Relaxed structures from a DFT study of Ta(NtBu)(NEt2)3 adsorbed on W(110), with half a layer of O in threefold hollows (2×1)

They can include metastable forms and reference structures, such as a clean host or a free molecule. Learned potentials proposed many of the starting structures, and made any amorphous part.

A slab (C16H39N4O12TaW96), relaxed in r2SCAN+rVV10 with the first 48 atoms held:
168
Lattice="13.7798 0 0 -3.9889 12.308 0 0 0 32" pbc="T T F"
W 4.714 0.513 5
W 11.604 0.513 5
W 0.363 1.538 5
W 7.253 1.538 5
W 2.901 2.564 5
W 9.791 2.564 5
W 5.439 3.59 5
W 12.329 3.59 5
W 1.088 4.615 5
W 7.978 4.615 5
W 3.626 5.641 5
W 10.516 5.641 5
W -0.725 6.667 5
W 6.165 6.667 5
W 1.813 7.692 5
W 8.703 7.692 5
W -2.538 8.718 5
W 4.351 8.718 5
W 0 9.744 5
W 6.89 9.744 5
W 2.538 10.77 5
W 9.428 10.77 5
W -1.813 11.795 5
W 5.077 11.795 5
W 0 0 7.235
W 6.89 0 7.235
W 2.538 1.026 7.235
W 9.428 1.026 7.235
W 5.077 2.051 7.235
W 11.967 2.051 7.235
W 0.725 3.077 7.235
W 7.615 3.077 7.235
W 3.264 4.103 7.235
W 10.154 4.103 7.235
W -1.088 5.128 7.235
W 5.802 5.128 7.235
W 1.45 6.154 7.235
W 8.34 6.154 7.235
W 3.989 7.18 7.235
W 10.879 7.18 7.235
W -0.363 8.205 7.235
W 6.527 8.205 7.235
W 2.176 9.231 7.235
W 9.066 9.231 7.235
W -2.176 10.257 7.235
W 4.714 10.257 7.235
W 0.363 11.282 7.235
W 7.253 11.282 7.235
W 1.069 4.624 9.445
W -0.744 6.676 9.449
W 6.146 6.667 9.445
W -2.56 8.716 9.448
W 4.681 0.518 9.469
W 11.616 0.514 9.479
W 0.369 1.541 9.541
W 7.236 1.543 9.499
W 2.88 2.562 9.47
W 9.781 2.56 9.456
W 5.423 3.596 9.495
W 12.323 3.592 9.497
W 7.966 4.61 9.453
W 3.611 5.65 9.485
W 10.507 5.64 9.494
W 1.794 7.707 9.489
W 8.692 7.692 9.486
W 4.332 8.725 9.452
W 6.883 9.749 9.49
W -0.021 9.759 9.501
W 2.514 10.776 9.456
W 9.418 10.783 9.48
W -1.844 11.813 9.532
W 5.066 11.8 9.494
W 4.979 2.111 11.647
W 3.146 4.175 11.642
W 1.335 6.22 11.63
W 8.223 6.184 11.647
W 6.397 8.228 11.643
W -2.302 10.27 11.639
W 6.766 0.032 11.653
W 9.454 0.997 11.695
W 11.854 2.066 11.664
W 0.755 3.048 11.69
W 7.662 3.057 11.703
W 10.05 4.132 11.657
W -1.049 5.11 11.696
W 5.843 5.116 11.694
W 10.906 7.148 11.7
W 4.014 7.169 11.697
W -0.488 8.247 11.659
W 2.196 9.22 11.701
W 9.075 9.189 11.686
W 4.581 10.291 11.655
W 7.268 11.239 11.693
W 0.361 11.27 11.717
W 2.621 1.083 11.849
W 9.673 12.234 11.906
O -0.858 3.437 12.841
O 4.215 5.467 12.848
O 7.38 9.515 12.837
O 7.804 1.323 12.854
O 6.017 3.412 12.852
O 11.074 5.436 12.851
O 2.364 7.498 12.852
O 9.25 7.466 12.851
O 0.557 9.541 12.854
O 5.631 11.589 12.851
O 0.97 1.431 13.032
O -1.313 11.561 12.975
H 2.129 4.102 13.603
H 11.389 1.429 13.809
H 9.131 9.649 13.881
H 5.509 1.365 14.047
N 9.638 11.687 14.218
N 3.409 1.535 14.334
H -2.96 9.936 14.284
H 0.687 12.161 14.341
H 4.383 3.406 14.514
C 9.794 10.235 14.524
H -0.416 10.36 14.519
C 4.715 0.9 14.65
H 7.556 11.476 14.573
C 11.962 1.262 14.742
C 2.284 3.801 14.659
H 12.804 1.948 14.761
C 3.476 2.913 14.884
C 8.379 12.126 14.9
Ta 1.721 0.326 14.959
H 1.348 3.333 14.957
H 2.418 4.745 15.191
H -0.065 8.154 15.336
H -1.792 8.478 15.439
H 11.262 1.538 15.535
C -0.495 10.228 15.589
C -0.819 8.76 15.846
C 9.433 9.759 15.929
H 3.595 2.824 15.969
H 0.505 10.441 15.993
H 8.509 11.945 15.968
C 5.174 0.98 16.101
H 9.828 8.75 16.06
H 8.353 9.706 16.06
N -1.442 11.223 16.116
H 5.972 0.251 16.259
N 1.053 1.289 16.295
H 5.573 1.963 16.349
H -0.699 3.353 16.359
H 9.852 10.394 16.706
H 4.355 0.747 16.779
H 0.832 4.074 16.878
H -0.801 8.493 16.904
C 0.038 3.385 17.162
H 12.362 1.167 17.54
C 0.596 1.987 17.478
C -1.669 11.008 17.551
H -2.147 10.031 17.687
H -2.386 11.752 17.884
H 2.59 2.692 17.963
H -0.448 3.786 18.053
C 13.258 1.181 18.161
H 0.305 10.299 18.172
H 13.562 0.151 18.35
C 1.773 2.157 18.451
C -0.439 11.045 18.453
H 0.045 12.02 18.457
H 2.151 1.196 18.797
H 12.999 1.643 19.116
H 1.458 2.736 19.322
H -0.752 10.824 19.476

A slab (C16H39N4O12TaW96), relaxed in r2SCAN+rVV10 with the first 48 atoms held:
168
Lattice="13.7798 0 0 -3.9889 12.308 0 0 0 32" pbc="T T F"
W 4.714 0.513 5
W 11.604 0.513 5
W 0.363 1.538 5
W 7.253 1.538 5
W 2.901 2.564 5
W 9.791 2.564 5
W 5.439 3.59 5
W 12.329 3.59 5
W 1.088 4.615 5
W 7.978 4.615 5
W 3.626 5.641 5
W 10.516 5.641 5
W -0.725 6.667 5
W 6.165 6.667 5
W 1.813 7.692 5
W 8.703 7.692 5
W -2.538 8.718 5
W 4.351 8.718 5
W 0 9.744 5
W 6.89 9.744 5
W 2.538 10.77 5
W 9.428 10.77 5
W -1.813 11.795 5
W 5.077 11.795 5
W 0 0 7.235
W 6.89 0 7.235
W 2.538 1.026 7.235
W 9.428 1.026 7.235
W 5.077 2.051 7.235
W 11.967 2.051 7.235
W 0.725 3.077 7.235
W 7.615 3.077 7.235
W 3.264 4.103 7.235
W 10.154 4.103 7.235
W -1.088 5.128 7.235
W 5.802 5.128 7.235
W 1.45 6.154 7.235
W 8.34 6.154 7.235
W 3.989 7.18 7.235
W 10.879 7.18 7.235
W -0.363 8.205 7.235
W 6.527 8.205 7.235
W 2.176 9.231 7.235
W 9.066 9.231 7.235
W -2.176 10.257 7.235
W 4.714 10.257 7.235
W 0.363 11.282 7.235
W 7.253 11.282 7.235
W 4.697 0.516 9.46
W 11.589 0.515 9.458
W 0.347 1.546 9.504
W 7.238 1.543 9.499
W 2.884 2.567 9.458
W 9.777 2.569 9.46
W 5.426 3.596 9.498
W 12.316 3.597 9.502
W 1.071 4.618 9.459
W 7.964 4.62 9.458
W 3.613 5.646 9.5
W 10.504 5.648 9.501
W -0.744 6.673 9.456
W 6.147 6.67 9.459
W 1.799 7.697 9.498
W 8.69 7.699 9.499
W -2.558 8.724 9.457
W 4.333 8.721 9.457
W 6.877 9.748 9.499
W -0.014 9.75 9.497
W 2.519 10.774 9.46
W 9.411 10.773 9.459
W -1.828 11.802 9.5
W 5.063 11.801 9.496
W 6.76 0.026 11.681
W 13.663 0.038 11.666
W 2.564 1.008 11.713
W 9.445 0.996 11.686
W 4.954 2.092 11.657
W 11.843 2.076 11.679
W 0.757 3.059 11.71
W 7.639 3.057 11.7
W 3.147 4.144 11.665
W 10.031 4.128 11.683
W -1.058 5.111 11.704
W 5.831 5.114 11.71
W 1.332 6.199 11.66
W 8.224 6.197 11.659
W 4.018 7.161 11.714
W 10.908 7.158 11.711
W -0.482 8.246 11.657
W 6.409 8.245 11.664
W 2.203 9.21 11.707
W 9.094 9.211 11.715
W -2.298 10.297 11.663
W 4.592 10.289 11.651
W 0.382 11.26 11.707
W 7.282 11.259 11.704
O 7.818 1.36 12.85
O 5.989 3.396 12.849
O 0.906 1.337 12.865
O -0.884 3.417 12.854
O 4.17 5.441 12.859
O 11.077 5.461 12.862
O 2.36 7.495 12.86
O 9.247 7.489 12.86
O 0.543 9.544 12.852
O 7.436 9.543 12.863
O -1.267 11.595 12.862
O 5.628 11.599 12.852
H 9.675 3.317 13.832
H 11.392 1.608 13.925
H 2.238 11.985 14.14
H 3.723 11.279 14.743
H 4.329 0.677 14.873
H 5.17 2.237 14.874
H 5.794 8.687 14.923
C 11.273 1.527 15.049
H 7.478 3.061 15.005
C 9.626 3.28 14.978
H 8.043 4.738 14.99
H 2.001 9.601 14.966
H 5.853 11.113 14.983
C 2.74 11.632 15.08
H 11.383 0.457 15.245
H 10.391 4.008 15.277
H -0.408 1.869 15.369
N 9.937 1.949 15.386
C 8.244 3.74 15.388
C 4.703 1.483 15.511
H 12.417 3.341 15.452
C 1.938 10.46 15.635
C 12.419 2.282 15.706
H 0.881 10.708 15.743
H 7.231 10.485 15.836
H 4.423 9.239 15.9
C 5.512 9.185 15.854
C 6.137 10.574 15.897
N 6.918 0.426 15.996
H 3.837 1.936 15.998
H 8.162 3.782 16.475
Ta 8.793 0.752 16.625
C 5.686 0.976 16.56
H 2.329 10.173 16.614
H 5.857 8.557 16.677
H 12.35 2.177 16.791
N 5.761 11.391 17.054
H 5.191 0.225 17.191
H 5.973 1.798 17.218
H 8.267 10.393 17.825
N 8.601 1.544 18.198
C 6.205 10.881 18.346
H 5.892 9.836 18.464
C 7.712 10.991 18.549
H 8.031 12.03 18.451
H 8.871 4.21 18.623
H 7.161 3.753 18.721
H 5.688 11.454 19.115
C 8.124 3.696 19.232
C 8.529 2.234 19.453
H 10.653 2.655 19.489
H 7.986 10.639 19.545
H 6.507 1.566 19.859
C 9.905 2.184 20.129
H 8.039 4.22 20.186
H 10.205 1.15 20.306
C 7.487 1.54 20.339
H 7.762 0.496 20.495
H 9.885 2.708 21.088
H 7.413 2.033 21.311

A slab (C16H39N4O12TaW96), relaxed in r2SCAN+rVV10 with the first 48 atoms held:
168
Lattice="13.7798 0 0 -3.9889 12.308 0 0 0 32" pbc="T T F"
W 4.714 0.513 5
W 11.604 0.513 5
W 0.363 1.538 5
W 7.253 1.538 5
W 2.901 2.564 5
W 9.791 2.564 5
W 5.439 3.59 5
W 12.329 3.59 5
W 1.088 4.615 5
W 7.978 4.615 5
W 3.626 5.641 5
W 10.516 5.641 5
W -0.725 6.667 5
W 6.165 6.667 5
W 1.813 7.692 5
W 8.703 7.692 5
W -2.538 8.718 5
W 4.351 8.718 5
W 0 9.744 5
W 6.89 9.744 5
W 2.538 10.77 5
W 9.428 10.77 5
W -1.813 11.795 5
W 5.077 11.795 5
W 0 0 7.235
W 6.89 0 7.235
W 2.538 1.026 7.235
W 9.428 1.026 7.235
W 5.077 2.051 7.235
W 11.967 2.051 7.235
W 0.725 3.077 7.235
W 7.615 3.077 7.235
W 3.264 4.103 7.235
W 10.154 4.103 7.235
W -1.088 5.128 7.235
W 5.802 5.128 7.235
W 1.45 6.154 7.235
W 8.34 6.154 7.235
W 3.989 7.18 7.235
W 10.879 7.18 7.235
W -0.363 8.205 7.235
W 6.527 8.205 7.235
W 2.176 9.231 7.235
W 9.066 9.231 7.235
W -2.176 10.257 7.235
W 4.714 10.257 7.235
W 0.363 11.282 7.235
W 7.253 11.282 7.235
W 4.695 0.52 9.448
W 2.88 2.578 9.442
W 11.59 0.512 9.455
W 0.351 1.544 9.494
W 7.24 1.543 9.493
W 9.776 2.562 9.459
W 5.425 3.599 9.489
W 12.317 3.592 9.5
W 1.066 4.621 9.454
W 7.959 4.621 9.453
W 10.501 5.643 9.493
W 3.608 5.651 9.495
W -0.747 6.671 9.457
W 6.145 6.668 9.457
W 1.795 7.7 9.496
W 8.694 7.699 9.497
W -2.548 8.734 9.489
W 4.333 8.722 9.455
W 6.877 9.75 9.49
W -0.03 9.76 9.509
W 2.52 10.771 9.456
W 9.444 10.768 9.482
W -1.818 11.801 9.53
W 5.061 11.8 9.501
W 13.672 0.03 11.646
W 4.966 2.112 11.628
W 3.144 4.153 11.646
W 6.394 8.239 11.645
W 6.756 0.032 11.666
W 2.572 1.017 11.684
W 9.463 1.004 11.707
W 11.854 2.082 11.666
W 0.754 3.058 11.701
W 7.645 3.055 11.703
W 10.034 4.137 11.657
W -1.06 5.101 11.707
W 5.823 5.109 11.707
W 1.329 6.192 11.661
W 8.21 6.181 11.657
W 10.883 7.138 11.697
W 4.009 7.163 11.71
W -0.501 8.231 11.652
W 2.194 9.214 11.698
W 9.089 9.191 11.7
W 4.59 10.296 11.665
W 0.375 11.267 11.688
W 7.281 11.261 11.696
W -2.297 10.206 11.992
O 0.921 1.35 12.837
O 7.821 1.35 12.846
O 7.429 9.536 12.827
O -0.905 3.383 12.856
O 5.992 3.384 12.855
O 4.166 5.439 12.857
O 11.07 5.434 12.86
O 2.345 7.485 12.856
O 9.225 7.469 12.859
O 0.576 9.57 12.851
O 5.623 11.587 12.857
O -1.111 11.778 13.023
H -0.745 7.59 13.963
H 9.707 11.366 13.968
H 2.313 11.81 13.975
H 3.483 1.733 14.136
N -2.491 9.972 14.273
H 5.135 0.76 14.376
H 10.642 7.942 14.469
H 2.143 2.744 14.57
H 8.655 9.067 14.723
H 2.153 8.881 14.85
C 10.079 10.724 14.778
C 1.764 12.291 14.834
C -1.047 7.998 14.94
C -2.421 8.63 14.923
C 2.929 2.111 15.008
H 3.403 10.112 15.051
H 7.204 1.518 15.223
H 4.36 3.709 15.19
H -0.261 8.684 15.261
C 8.918 9.918 15.345
H -0.402 1.241 15.438
H 8.043 10.569 15.401
Ta -1.09 11.408 15.37
H 0.239 2.873 15.522
N 0.908 11.317 15.472
H -1.056 7.141 15.619
C 2.652 9.518 15.579
H -3.405 11.431 15.575
C 6.789 0.65 15.733
N 2.335 0.986 15.713
C 3.871 2.976 15.836
H -2.723 8.762 15.963
H 3.625 12.286 15.973
C 0.067 1.967 16.105
H 4.637 2.365 16.315
H 3.184 8.874 16.284
H 9.135 9.559 16.348
C 1.65 10.386 16.328
H 3.335 3.523 16.613
H 6.326 0.975 16.667
C 1.354 1.412 16.712
H 0.922 9.749 16.825
H -0.641 2.215 16.899
N -1.432 10.704 16.969
H 2.166 10.947 17.119
H 1.123 0.55 17.335
H 1.798 2.165 17.376
H -1.68 8.133 17.851
H 10.104 9.606 18.155
H -0.062 8.717 18.264
C -1.609 10.257 18.323
C -1.122 8.811 18.499
H -3.5 11.315 18.581
C -3.086 10.317 18.734
H 0.264 11.156 18.947
H -1.138 12.216 19.128
C -0.789 11.187 19.23
H -1.269 8.49 19.533
H -3.195 10.061 19.791
H -0.881 10.885 20.277

A slab (C16H39N4O12TaW96), relaxed in r2SCAN+rVV10 with the first 48 atoms held:
168
Lattice="13.7798 0 0 -3.9889 12.308 0 0 0 32" pbc="T T F"
W 4.714 0.513 5
W 11.604 0.513 5
W 0.363 1.538 5
W 7.253 1.538 5
W 2.901 2.564 5
W 9.791 2.564 5
W 5.439 3.59 5
W 12.329 3.59 5
W 1.088 4.615 5
W 7.978 4.615 5
W 3.626 5.641 5
W 10.516 5.641 5
W -0.725 6.667 5
W 6.165 6.667 5
W 1.813 7.692 5
W 8.703 7.692 5
W -2.538 8.718 5
W 4.351 8.718 5
W 0 9.744 5
W 6.89 9.744 5
W 2.538 10.77 5
W 9.428 10.77 5
W -1.813 11.795 5
W 5.077 11.795 5
W 0 0 7.235
W 6.89 0 7.235
W 2.538 1.026 7.235
W 9.428 1.026 7.235
W 5.077 2.051 7.235
W 11.967 2.051 7.235
W 0.725 3.077 7.235
W 7.615 3.077 7.235
W 3.264 4.103 7.235
W 10.154 4.103 7.235
W -1.088 5.128 7.235
W 5.802 5.128 7.235
W 1.45 6.154 7.235
W 8.34 6.154 7.235
W 3.989 7.18 7.235
W 10.879 7.18 7.235
W -0.363 8.205 7.235
W 6.527 8.205 7.235
W 2.176 9.231 7.235
W 9.066 9.231 7.235
W -2.176 10.257 7.235
W 4.714 10.257 7.235
W 0.363 11.282 7.235
W 7.253 11.282 7.235
W 4.694 0.523 9.446
W 11.59 0.511 9.459
W 0.351 1.543 9.502
W 7.24 1.546 9.491
W 2.882 2.568 9.454
W 9.772 2.57 9.451
W 5.423 3.599 9.495
W 12.316 3.594 9.492
W 1.069 4.618 9.459
W 7.959 4.616 9.459
W 3.61 5.646 9.495
W 10.508 5.646 9.493
W -0.731 6.687 9.494
W 6.148 6.67 9.456
W 1.784 7.705 9.512
W 8.685 7.697 9.487
W -2.526 8.719 9.473
W 4.334 8.719 9.457
W -0.006 9.745 9.54
W 6.876 9.748 9.5
W 2.518 10.775 9.452
W 9.41 10.773 9.45
W -1.823 11.804 9.491
W 5.065 11.798 9.494
W 6.781 0.058 11.633
W 4.961 2.098 11.648
W 1.332 6.183 11.649
W 8.214 6.194 11.649
W -2.292 10.319 11.616
W 13.669 0.039 11.671
W 2.57 1.009 11.704
W 9.461 1.004 11.701
W 11.848 2.087 11.654
W 0.76 3.051 11.708
W 7.643 3.056 11.708
W 3.153 4.135 11.66
W 10.028 4.133 11.658
W -1.076 5.084 11.694
W 5.829 5.11 11.707
W 10.897 7.122 11.674
W 4.018 7.163 11.696
W 6.41 8.248 11.666
W 2.189 9.212 11.696
W 9.1 9.212 11.691
W 4.581 10.29 11.669
W 0.397 11.268 11.695
W 7.291 11.261 11.707
W -0.496 8.153 12.05
O 9.269 7.491 12.838
O -1.252 11.611 12.848
O 5.647 11.609 12.845
O 0.906 1.333 12.86
O 7.81 1.331 12.855
O -0.892 3.377 12.857
O 5.985 3.388 12.857
O 4.168 5.426 12.853
O 11.044 5.402 12.863
O 2.419 7.503 12.856
O 7.443 9.539 12.859
O 0.744 9.74 13.053
H -1.846 8.822 13.376
H 1.433 5.348 13.984
H 4.398 9.663 14.042
H 1.382 11.893 14.111
N -0.197 7.713 14.248
H -1.002 5.737 14.343
C -1.407 8.519 14.426
H 3.179 10.87 14.445
H 4.032 0.513 14.723
H 4.306 6.726 14.827
H 10.884 6.989 14.843
H -1.171 9.543 14.783
C -0.285 6.372 14.871
C 3.833 10.115 14.896
H 6.182 1.684 15.036
C 1.055 5.679 14.961
C 0.926 12.251 15.047
H 5.538 7.969 15.08
H 10.341 8.65 15.07
C 11.188 7.974 15.192
H 5.241 11.685 15.3
H 1.82 6.317 15.406
Ta 1.036 9.219 15.398
N 3.014 9.097 15.524
H 0.955 4.774 15.564
C 4.795 7.342 15.581
H -1.955 12.216 15.579
C 5.91 0.879 15.722
C 4.832 10.814 15.811
H -0.668 6.506 15.885
N 0.519 11.104 15.851
H 6.819 0.347 16.004
H 5.665 10.161 16.076
H 5.336 6.68 16.262
H -2.34 7.925 16.251
H -2.27 10.624 16.277
C 3.776 8.166 16.356
C -1.85 11.611 16.482
H 5.491 1.335 16.62
H 4.34 11.139 16.731
H 3.063 7.499 16.837
C -0.392 11.505 16.924
N 0.609 8.476 16.954
H 4.281 8.718 17.16
H 3.918 0.165 17.326
H -2.456 12.068 17.268
H 0.234 5.874 17.737
H -0.306 10.783 17.735
H 1.889 6.366 18.117
H -1.671 7.406 18.144
C 0.423 7.973 18.291
C 0.842 6.499 18.391
H -1.418 9.105 18.579
C -1.045 8.089 18.721
H 2.349 8.734 18.933
C 1.304 8.805 19.236
H 1.014 9.857 19.207
H 0.711 6.145 19.416
H -1.152 7.825 19.776
H 1.21 8.445 20.263

A slab (C16H39N4O12TaW96), relaxed in rev-vdW-DF2 with the first 48 atoms held:
168
Lattice="13.8253 0 0 -4.0021 12.3486 0 0 0 32.1056" pbc="T T F"
W 4.73 0.515 5.017
W 11.642 0.515 5.017
W 0.364 1.543 5.017
W 7.277 1.543 5.017
W 2.911 2.573 5.017
W 9.823 2.573 5.017
W 5.457 3.602 5.017
W 12.37 3.602 5.017
W 1.092 4.63 5.017
W 8.004 4.63 5.017
W 3.638 5.66 5.017
W 10.551 5.66 5.017
W -0.727 6.689 5.017
W 6.185 6.689 5.017
W 1.819 7.717 5.017
W 8.732 7.717 5.017
W -2.546 8.747 5.017
W 4.365 8.747 5.017
W 0 9.776 5.017
W 6.913 9.776 5.017
W 2.546 10.806 5.017
W 9.459 10.806 5.017
W -1.819 11.834 5.017
W 5.094 11.834 5.017
W 0 0 7.259
W 6.913 0 7.259
W 2.546 1.029 7.259
W 9.459 1.029 7.259
W 5.094 2.058 7.259
W 12.007 2.058 7.259
W 0.727 3.087 7.259
W 7.64 3.087 7.259
W 3.275 4.117 7.259
W 10.188 4.117 7.259
W -1.092 5.145 7.259
W 5.821 5.145 7.259
W 1.455 6.174 7.259
W 8.367 6.174 7.259
W 4.002 7.204 7.259
W 10.915 7.204 7.259
W -0.364 8.232 7.259
W 6.548 8.232 7.259
W 2.183 9.262 7.259
W 9.096 9.262 7.259
W -2.183 10.291 7.259
W 4.73 10.291 7.259
W 0.364 11.319 7.259
W 7.277 11.319 7.259
W 4.697 0.52 9.495
W 11.653 0.516 9.509
W 7.259 1.548 9.528
W 2.886 2.574 9.496
W 9.812 2.569 9.485
W 5.439 3.607 9.523
W 12.362 3.603 9.527
W 1.07 4.641 9.475
W 7.99 4.626 9.482
W 3.621 5.668 9.515
W 10.541 5.658 9.524
W -0.749 6.699 9.48
W 6.164 6.69 9.474
W 1.799 7.733 9.52
W 8.72 7.716 9.516
W -2.57 8.747 9.478
W 4.343 8.755 9.481
W -0.023 9.791 9.532
W 6.906 9.78 9.519
W 2.519 10.812 9.486
W 9.449 10.821 9.512
W 5.081 11.838 9.523
W 0.366 1.545 9.571
W -1.849 11.855 9.564
W 6.779 0.035 11.691
W 9.478 1 11.727
W 4.978 2.121 11.679
W 11.889 2.073 11.701
W 0.749 3.059 11.725
W 7.678 3.068 11.736
W 10.075 4.149 11.695
W 3.149 4.19 11.678
W -1.06 5.129 11.732
W 5.854 5.135 11.725
W 1.332 6.246 11.673
W 8.243 6.206 11.684
W 4.019 7.196 11.729
W 10.934 7.173 11.734
W -0.497 8.279 11.698
W 6.411 8.258 11.68
W 9.096 9.219 11.721
W 2.193 9.253 11.737
W -2.315 10.309 11.682
W 4.587 10.33 11.691
W 7.286 11.275 11.727
W 0.356 11.311 11.753
W 2.604 1.076 11.854
W 9.696 12.274 11.961
O 7.828 1.331 12.897
O -0.867 3.45 12.887
O 6.032 3.428 12.893
O 4.227 5.492 12.889
O 11.11 5.457 12.897
O 2.37 7.529 12.9
O 9.279 7.492 12.896
O 7.401 9.546 12.884
O 0.552 9.581 12.906
O 5.648 11.63 12.895
O -1.313 11.62 13.014
O 0.984 1.451 13.081
H 2.209 4.095 13.711
H 11.41 1.407 13.841
H 9.204 9.687 13.896
H 5.529 1.397 14.089
H -2.935 9.996 14.336
N 9.675 11.736 14.271
H 0.699 12.222 14.401
N 3.45 1.571 14.511
H 4.464 3.43 14.645
C 9.849 10.281 14.566
H -0.418 10.45 14.627
H 7.585 11.491 14.625
C 4.764 0.92 14.734
C 11.974 1.25 14.791
H 12.807 1.958 14.825
C 2.36 3.85 14.788
Ta 1.728 0.385 15.044
C 3.548 2.954 15.038
C 8.403 12.159 14.953
H 1.417 3.393 15.106
H 2.5 4.822 15.284
H -0.037 8.245 15.483
H 11.247 1.512 15.577
H -1.783 8.546 15.562
C -0.502 10.325 15.708
C -0.812 8.851 15.979
C 9.464 9.768 15.958
H 8.537 11.98 16.03
H 3.68 2.89 16.134
H 9.845 8.742 16.06
H 8.373 9.723 16.077
H 0.501 10.551 16.119
H 6.167 0.269 16.23
C 5.317 0.965 16.158
N -1.464 11.322 16.225
N 1.006 1.353 16.363
H 5.685 1.965 16.425
H -0.825 3.376 16.36
H 9.886 10.375 16.767
H 4.553 0.661 16.884
H 0.685 4.163 16.886
H -0.801 8.595 17.049
C -0.093 3.445 17.175
C 0.509 2.067 17.529
H 12.339 1.169 17.595
C -1.713 11.121 17.664
H -2.165 10.124 17.81
H 2.485 2.854 18.017
H -2.464 11.852 17.974
H -0.606 3.851 18.06
C 13.234 1.24 18.227
H 0.298 10.512 18.318
H 13.575 0.222 18.459
C 1.676 2.296 18.511
C -0.499 11.217 18.591
H -0.07 12.228 18.61
H 2.085 1.347 18.879
H 12.944 1.728 19.17
H 1.331 2.882 19.376
H -0.819 10.972 19.616

A slab (C16H39N4O12TaW96), relaxed in vdW-DF2 with the first 48 atoms held:
168
Lattice="14.1464 0 0 -4.095 12.6354 0 0 0 32.8512" pbc="T T F"
W 4.839 0.527 5.133
W 11.913 0.527 5.133
W 0.373 1.579 5.133
W 7.446 1.579 5.133
W 2.978 2.632 5.133
W 10.051 2.632 5.133
W 5.584 3.686 5.133
W 12.657 3.686 5.133
W 1.117 4.738 5.133
W 8.19 4.738 5.133
W 3.722 5.791 5.133
W 10.796 5.791 5.133
W -0.744 6.844 5.133
W 6.329 6.844 5.133
W 1.861 7.897 5.133
W 8.934 7.897 5.133
W -2.606 8.95 5.133
W 4.467 8.95 5.133
W 0 10.003 5.133
W 7.073 10.003 5.133
W 2.605 11.056 5.133
W 9.679 11.056 5.133
W -1.861 12.109 5.133
W 5.212 12.109 5.133
W 0 0 7.427
W 7.073 0 7.427
W 2.606 1.053 7.427
W 9.679 1.053 7.427
W 5.212 2.106 7.427
W 12.285 2.106 7.427
W 0.744 3.159 7.427
W 7.818 3.159 7.427
W 3.351 4.212 7.427
W 10.424 4.212 7.427
W -1.117 5.264 7.427
W 5.956 5.264 7.427
W 1.489 6.318 7.427
W 8.562 6.318 7.427
W 4.095 7.371 7.427
W 11.168 7.371 7.427
W -0.373 8.423 7.427
W 6.701 8.423 7.427
W 2.234 9.476 7.427
W 9.307 9.476 7.427
W -2.234 10.53 7.427
W 4.839 10.53 7.427
W 0.373 11.582 7.427
W 7.446 11.582 7.427
W 4.813 0.531 9.708
W 11.934 0.527 9.738
W 2.953 2.643 9.702
W 10.037 2.631 9.705
W 5.569 3.691 9.744
W 8.176 4.733 9.706
W 1.092 4.751 9.699
W 3.706 5.801 9.743
W 6.307 6.846 9.698
W -0.766 6.854 9.706
W 1.842 7.912 9.749
W 8.922 7.895 9.74
W -2.627 8.952 9.705
W 4.445 8.957 9.707
W 7.068 10.009 9.746
W 2.581 11.063 9.707
W 9.669 11.075 9.738
W 5.201 12.114 9.746
W 0.375 1.586 9.798
W 7.431 1.583 9.754
W 12.651 3.69 9.752
W 10.788 5.791 9.754
W -0.02 10.014 9.757
W -1.89 12.133 9.773
W 5.059 2.157 11.946
W 3.213 4.269 11.949
W -2.387 10.563 11.947
W 6.922 0.033 11.972
W 9.715 1.023 12
W 2.634 1.055 12.039
W 12.155 2.127 11.958
W 0.792 3.118 12.015
W 7.869 3.135 12.017
W 10.301 4.234 11.973
W -1.064 5.244 12.016
W 6.003 5.246 12.006
W 8.423 6.345 11.96
W 1.353 6.379 11.954
W 11.215 7.338 12.018
W 4.13 7.358 12.01
W 6.553 8.445 11.958
W -0.514 8.469 11.981
W 9.328 9.429 11.994
W 2.261 9.468 12.02
W 4.683 10.57 11.961
W 7.485 11.534 12.011
W 0.386 11.573 12.027
W 9.919 12.541 12.356
O 8.008 1.351 13.175
O -0.88 3.516 13.17
O 6.164 3.483 13.165
O 4.315 5.597 13.165
O 11.364 5.569 13.177
O 2.426 7.695 13.18
O 9.503 7.661 13.173
O 7.589 9.748 13.167
O 0.559 9.797 13.194
O 5.794 11.892 13.168
O -1.297 11.932 13.27
O 1.076 1.492 13.405
H 11.707 1.487 14.261
H 2.425 4.172 14.362
H 9.397 10.013 14.35
H 5.479 1.675 14.668
N 9.874 12.079 14.7
H -3.082 10.321 14.801
H 4.755 0.108 14.979
C 10.031 10.593 15.017
H -0.48 10.912 15.103
H 7.765 11.848 15.056
C 12.228 1.327 15.214
H 13.047 2.036 15.278
C 4.848 1.119 15.374
N 3.501 1.749 15.425
C 8.576 12.51 15.383
H 4.555 3.582 15.463
C 2.468 4.075 15.451
Ta 1.768 0.571 15.625
H 1.503 3.691 15.77
H -0.064 8.659 15.829
C 3.624 3.168 15.87
H 2.607 5.082 15.854
H -1.808 8.92 15.923
H 11.491 1.57 15.986
C -0.566 10.722 16.167
C -0.848 9.214 16.352
C 9.645 10.089 16.428
H 8.708 12.338 16.449
H 10.038 9.075 16.537
H 8.562 10.032 16.543
H 6.55 0.515 16.564
H 0.416 10.943 16.604
C 5.616 1.066 16.712
N -1.579 11.672 16.735
N 0.905 1.47 16.925
H -0.997 3.441 16.93
H 3.719 3.202 16.966
H 5.874 2.066 17.067
H 10.051 10.699 17.23
H -0.833 8.908 17.399
H 5.034 0.565 17.483
H 0.485 4.25 17.456
C -0.278 3.528 17.745
H 12.53 1.17 18.103
C 0.35 2.15 18.105
C -1.832 11.418 18.182
H -2.181 10.387 18.31
H -2.648 12.063 18.492
H -0.801 3.926 18.619
H 2.295 2.973 18.686
C 13.393 1.269 18.761
H 0.22 11.006 18.87
H 13.766 0.271 18.994
H 3.794 0.046 19.104
C 1.492 2.386 19.135
C -0.631 11.642 19.123
H 1.911 1.441 19.483
H 13.055 1.732 19.692
H 1.109 2.931 20.002
H -0.932 11.4 20.146
